Relaxed surfaces of CsAs4O6I (P6/mmm)

Miller indices refer to the conventional cell with roughly a = 5.3 Å, c = 9.6 Å. A slab's termination, or an adsorbate's site, needn't be the most stable one. Unless it was free, the lattice is the bulk crystal's, which may come from another functional.

A (10-10) slab (12 As, 3 Cs, 3 I and 18 O atoms), relaxed in r2SCAN+rVV10:
36
Lattice="5.3422 0 0 0 9.6319 0 0 0 30.2595" pbc="T T F"
O 1.504 1.719 8.382
O 1.504 7.913 8.382
As 0.446 2.799 8.959
As 0.446 6.833 8.959
I 2.401 4.816 10.33
Cs 2.689 0 10.531
O 5.299 1.992 10.552
O 5.299 7.64 10.552
As 5.238 2.908 12.083
As 5.238 6.724 12.083
O 3.901 1.923 12.818
O 3.901 7.708 12.818
O 1.235 1.95 12.859
O 1.235 7.682 12.859
As 2.583 2.898 13.596
As 2.583 6.734 13.596
Cs 5.256 0 15.13
O 2.596 1.939 15.13
I 5.272 4.816 15.13
O 2.596 7.693 15.13
As 2.583 2.898 16.664
As 2.583 6.734 16.664
O 1.235 1.95 17.401
O 3.901 1.923 17.441
O 1.235 7.682 17.401
O 3.901 7.708 17.441
As 5.238 2.908 18.177
As 5.238 6.724 18.177
Cs 2.689 0 19.728
O 5.299 1.992 19.707
O 5.299 7.64 19.707
I 2.401 4.816 19.93
As 0.446 2.799 21.301
As 0.446 6.833 21.301
O 1.504 1.719 21.878
O 1.504 7.913 21.878

A (10-10) slab (20 As, 5 Cs, 5 I and 30 O atoms), relaxed in r2SCAN+rVV10 with the first 20 atoms held:
60
Lattice="5.3422 0 0 0 9.6319 0 0 0 39.5126" pbc="T T F"
As 2.671 2.887 16.672
As 2.671 6.745 16.672
O 1.336 1.899 17.443
O 4.007 1.899 17.443
O 1.336 7.733 17.443
O 4.007 7.733 17.443
As 0 2.887 18.214
As 0 6.745 18.214
Cs 2.671 0 19.756
O 0 1.899 19.756
I 2.671 4.816 19.756
O 0 7.733 19.756
As 0 2.887 21.298
As 0 6.745 21.298
O 1.336 1.899 22.07
O 4.007 1.899 22.07
O 1.336 7.733 22.07
O 4.007 7.733 22.07
As 2.671 2.887 22.841
As 2.671 6.745 22.841
O 1.57 1.721 8.391
O 1.57 7.911 8.391
As 0.521 2.806 8.974
As 0.521 6.826 8.974
I 2.479 4.816 10.347
Cs 2.759 0 10.54
O 0.033 1.998 10.566
O 0.033 7.634 10.566
As 5.311 2.908 12.1
As 5.311 6.724 12.1
O 3.973 1.921 12.827
O 3.973 7.711 12.827
O 1.307 1.946 12.872
O 1.307 7.686 12.872
As 2.656 2.89 13.611
As 2.656 6.742 13.611
O 2.672 1.923 15.139
O 2.672 7.709 15.139
Cs 5.332 0 15.159
I 0.003 4.816 15.187
I 0.003 4.816 24.326
Cs 5.332 0 24.354
O 2.672 1.923 24.374
O 2.672 7.709 24.374
As 2.656 2.89 25.901
As 2.656 6.742 25.901
O 1.307 1.946 26.64
O 1.307 7.686 26.64
O 3.973 1.921 26.686
O 3.973 7.711 26.686
As 5.311 2.908 27.413
As 5.311 6.724 27.413
O 0.033 1.998 28.946
O 0.033 7.634 28.946
Cs 2.759 0 28.973
I 2.479 4.816 29.166
As 0.521 2.806 30.539
As 0.521 6.826 30.539
O 1.57 1.721 31.122
O 1.57 7.911 31.122
